Relaxed surfaces of TlNaTh2Cu12Al16O48 (Fm-3)

Miller indices refer to the conventional cell with roughly a = 14.3 Å. A slab's termination, or an adsorbate's site, needn't be the most stable one. Unless it was free, the lattice is the bulk crystal's, which may come from another functional.

A (100) slab (32 Al, 24 Cu, 2 Na, 96 O, 4 Th and 2 Tl atoms), relaxed in r2SCAN with the first 56 atoms held:
160
Lattice="10.1014 0 0 0 10.1014 0 0 0 28.655" pbc="T T F"
Al 5.051 2.56 11.941
Al 2.56 5.051 11.941
Al 7.541 5.051 11.941
Al 5.051 7.541 11.941
Al 2.443 0 11.975
Al 7.658 0 11.975
Al 0 2.443 11.975
Al 0 7.658 11.975
O 4.167 0.887 12.317
O 0.887 4.167 12.317
O 9.215 5.935 12.317
O 5.935 9.215 12.317
O 1.584 1.584 12.441
O 8.517 8.517 12.441
O 3.502 3.502 12.452
O 6.599 6.599 12.452
Na 0 0 13.702
Cu 5.051 0 13.702
O 7.625 0.692 13.702
Cu 2.532 2.532 13.702
Cu 7.569 2.532 13.702
O 9.409 2.476 13.702
O 5.715 2.618 13.702
O 7.483 4.387 13.702
Cu 0 5.051 13.702
Tl 5.051 5.051 13.702
O 2.618 5.715 13.702
O 4.387 7.483 13.702
O 0.692 7.625 13.702
Cu 2.532 7.569 13.702
Cu 7.569 7.569 13.702
O 2.476 9.409 13.702
O 1.584 1.584 14.964
O 3.502 3.502 14.953
O 6.599 6.599 14.953
O 8.517 8.517 14.964
O 4.167 0.887 15.087
O 0.887 4.167 15.087
O 9.215 5.935 15.087
O 5.935 9.215 15.087
Al 2.443 0 15.43
Al 7.658 0 15.43
Al 0 2.443 15.43
Al 0 7.658 15.43
Al 5.051 2.56 15.463
Al 2.56 5.051 15.463
Al 7.541 5.051 15.463
Al 5.051 7.541 15.463
O 9.209 0.892 15.943
O 5.935 4.166 15.892
O 4.166 5.935 15.892
O 0.892 9.209 15.943
O 6.595 1.547 16.022
O 8.554 3.506 16.022
O 1.547 6.595 16.022
O 3.506 8.554 16.022
O 1.308 1.308 7.684
O 3.745 3.745 7.684
O 6.356 6.356 7.684
O 8.794 8.794 7.684
O 4.025 1.022 8.07
O 1.022 4.025 8.07
O 9.08 6.076 8.07
O 6.076 9.08 8.07
Al 2.429 0.156 8.394
Al 0.156 2.429 8.394
Al 4.888 2.619 8.392
Al 2.619 4.888 8.392
Al 7.482 5.213 8.392
Al 5.213 7.482 8.392
Al 9.946 7.673 8.394
Al 7.672 9.946 8.394
O 6.566 1.525 8.658
O 8.577 3.535 8.658
O 1.525 6.566 8.658
O 3.535 8.577 8.658
O 9.119 0.982 8.868
O 6.031 4.07 8.898
O 4.07 6.031 8.898
O 0.982 9.119 8.868
Cu 7.577 2.524 9.941
Cu 2.524 7.577 9.941
Th 5.051 0 10.018
Th 0 5.051 10.018
Cu 0 0 10.146
O 2.582 0.672 10.194
Cu 2.519 2.519 10.216
O 4.368 2.468 10.191
O 0.672 2.582 10.194
O 2.468 4.368 10.191
Cu 5.051 5.051 10.158
O 7.634 5.733 10.191
O 9.43 7.52 10.194
O 5.733 7.634 10.191
Cu 7.582 7.582 10.216
O 7.52 9.43 10.194
O 6.592 1.553 11.274
O 8.548 3.509 11.274
O 1.553 6.592 11.274
O 3.509 8.548 11.274
O 9.22 0.881 11.51
O 5.925 4.177 11.549
O 4.177 5.925 11.549
O 0.882 9.22 11.51
Cu 2.526 2.527 17.223
Cu 5.036 5.066 17.235
Cu 7.574 7.576 17.223
O 2.633 0.667 17.292
O 4.383 2.445 17.281
Cu 7.584 2.518 17.282
O 0.669 2.618 17.276
O 2.423 4.384 17.282
Th 0.009 5.058 17.254
O 7.656 5.718 17.281
O 9.435 7.468 17.292
Cu 2.515 7.586 17.304
O 5.717 7.679 17.282
O 7.484 9.432 17.276
Cu 0.013 10.088 17.254
Th 5.044 10.092 17.254
O 9.164 0.937 18.522
O 6.551 1.488 18.538
O 8.613 3.551 18.538
O 5.996 4.105 18.488
O 4.074 6.028 18.488
O 0.959 9.142 18.546
O 1.468 6.533 18.566
O 3.569 8.633 18.566
Al 7.729 0.031 19.055
Al 10.07 2.372 19.055
Al 5.084 2.707 19.111
Al 7.394 5.017 19.111
Al 2.633 5.181 19.233
Al 4.921 7.468 19.233
Al 0.081 7.653 19.162
Al 2.448 10.02 19.162
O 3.99 1.136 19.604
O 1.084 3.947 19.613
O 8.966 6.111 19.604
O 6.155 9.018 19.613
O 1.313 1.302 19.698
O 8.8 8.788 19.698
O 3.763 3.802 19.781
O 6.299 6.338 19.781
Cu 2.538 2.547 19.979
Cu 7.554 7.564 19.979
Cu 5.645 0.559 20.586
Cu 9.542 4.457 20.586
O 7.561 0.663 20.893
O 5.792 2.444 20.882
Cu 7.614 2.488 20.937
O 9.439 2.54 20.893
O 7.657 4.309 20.882
O 2.558 5.852 20.92
O 4.249 7.543 20.92
O 0.641 7.675 20.946
O 2.426 9.461 20.946
Cu 2.452 7.649 21.002
Tl 0.164 9.938 21.229
Na 4.841 5.26 21.338

A (111) slab (32 Al, 24 Cu, 2 Na, 96 O, 4 Th and 2 Tl atoms), relaxed in r2SCAN with the first 84 atoms held:
160
Lattice="10.1014 0 0 -5.0507 8.7481 0 0 0 32.2712" pbc="T T F"
Cu 2.525 1.458 12.012
Cu 7.576 1.458 12.012
Na 0 5.832 12.012
Cu 5.051 5.832 12.012
O 5.711 1.514 12.087
O 3.506 3.045 12.087
O 5.935 4.189 12.087
O 0.892 3.488 12.577
O -2.476 6.232 12.577
O 1.584 7.777 12.577
Al -2.443 4.422 13.009
Al 2.443 4.422 13.009
Al 0 8.653 13.009
Al 0 0 13.086
O 3.503 1.002 13.535
O 7.482 2.533 13.535
O 4.167 5.213 13.535
O -0.892 4.518 14.033
O 1.584 5.717 14.033
O -0.692 7.262 14.033
O 8.553 0.127 14.149
O 0.884 1.277 14.149
Cu 0 2.908 14.079
Th 5.051 2.916 14.074
Cu -2.532 7.294 14.079
Cu 2.532 7.294 14.079
O 5.715 7.344 14.149
O 5.937 0.62 14.614
O 2.619 3.296 14.614
O 6.595 4.832 14.614
Al 0 5.832 15.004
Al 2.49 1.438 15.119
Al 7.611 1.438 15.119
Al 5.051 5.873 15.119
O -0.884 2.298 15.593
O 3.502 6.833 15.593
O -2.618 8.365 15.593
Tl 0 0 16.136
Cu 5.051 0 16.136
O 4.164 1.641 16.058
O 6.598 2.786 16.058
O 4.39 4.321 16.058
Cu -2.525 4.374 16.136
Cu 2.525 4.374 16.136
O 0.661 4.427 16.213
O -1.547 5.962 16.213
O 0.887 7.107 16.213
O 7.669 0.383 16.678
O 1.548 1.915 16.678
O 5.935 6.45 16.678
Al 0 2.876 17.152
Al -2.56 7.31 17.152
Al 2.56 7.31 17.152
Al 5.051 2.916 17.267
O -1.545 3.916 17.657
O 2.431 5.452 17.657
O -0.887 8.128 17.657
O -0.664 1.404 18.122
O 4.166 7.471 18.122
O -3.502 8.621 18.122
Cu 2.519 1.454 18.192
O 5.743 1.486 18.238
Cu 7.583 1.454 18.192
O 3.467 3.031 18.238
O 5.943 4.23 18.238
Th 0 5.832 18.198
Cu 5.051 5.84 18.192
O 0.884 3.535 18.736
O -2.431 6.215 18.736
O 1.547 7.746 18.736
Al 0 0 19.186
Al 5.051 0.095 19.262
Al 2.608 4.327 19.262
Al 7.494 4.327 19.262
O 3.467 0.971 19.694
O 7.527 2.516 19.694
O 4.159 5.26 19.694
O -0.884 4.559 20.184
O 1.545 5.703 20.184
O -0.661 7.234 20.184
Cu 0 2.916 20.259
Na 5.051 2.916 20.259
Cu -2.525 7.29 20.259
Cu 2.525 7.29 20.259
Tl 5.148 2.921 7.305
O 0.006 4.646 7.72
O 1.173 1.247 7.977
Cu 0.553 2.949 8.019
O 6.103 0.63 8.34
O 6.583 4.897 8.372
O 2.392 3.26 8.455
O 4.165 6.975 8.808
O -1.048 2.032 8.973
Al 2.555 1.45 9.124
Al 0.016 5.666 9.128
Al 7.383 1.49 9.177
Al 5.208 5.639 9.156
O -2.696 8.413 9.49
O 4.22 1.588 9.794
O 4.299 4.269 9.815
O 1.001 7.058 9.784
Th -4.972 8.711 9.754
Cu 0.081 8.711 9.796
O 6.581 2.873 9.89
Cu 2.477 4.345 9.943
Cu -2.521 4.41 9.853
O -1.547 5.971 9.892
O 0.673 4.354 10.147
O 7.646 0.31 10.509
O 1.502 1.954 10.564
O 6.032 6.407 10.566
Al 5.024 2.908 10.879
Al -2.4 7.289 10.95
Al -0.009 2.975 11.131
Al 2.408 7.266 11.06
O -1.589 3.868 11.395
O 2.519 5.466 11.408
O -0.794 8.124 11.381
O -0.677 1.393 11.899
O 4.164 7.47 11.861
O -3.503 8.631 11.968
O 5.718 7.348 20.31
O 8.573 0.114 20.376
O 0.868 1.273 20.357
O 5.991 0.553 20.845
O 2.598 3.341 20.85
O 6.615 4.739 20.867
Al 7.543 1.457 21.119
Al 2.565 1.541 21.225
Al 5.098 5.752 21.314
Al -0.02 5.8 21.422
O -0.924 2.274 21.749
O -2.584 8.402 21.71
O 3.501 6.807 21.759
O 4.168 1.626 22.174
Cu 4.997 0.029 22.323
O 4.429 4.344 22.368
Cu 7.559 4.287 22.389
O 0.732 4.433 22.435
Cu 2.578 4.418 22.407
O 0.743 7.146 22.416
O 6.674 2.6 22.51
O -1.579 5.834 22.47
Th -4.972 8.675 22.494
O 5.952 6.545 22.767
O 1.58 1.912 22.909
Al 2.33 7.085 23.128
Al 4.94 2.872 23.155
Al 0.081 2.974 23.194
Al -2.471 7.228 23.163
O 7.812 0.093 23.281
Cu 7.951 1.894 23.836
O -1.027 8.306 23.819
O -1.611 3.652 23.854
O 2.581 5.533 23.864
Cu 2.786 0.965 24.252
O -0.46 1.614 24.318
O -3.396 8.332 24.262
O 3.745 2.472 24.626
O 5.173 2.343 24.838
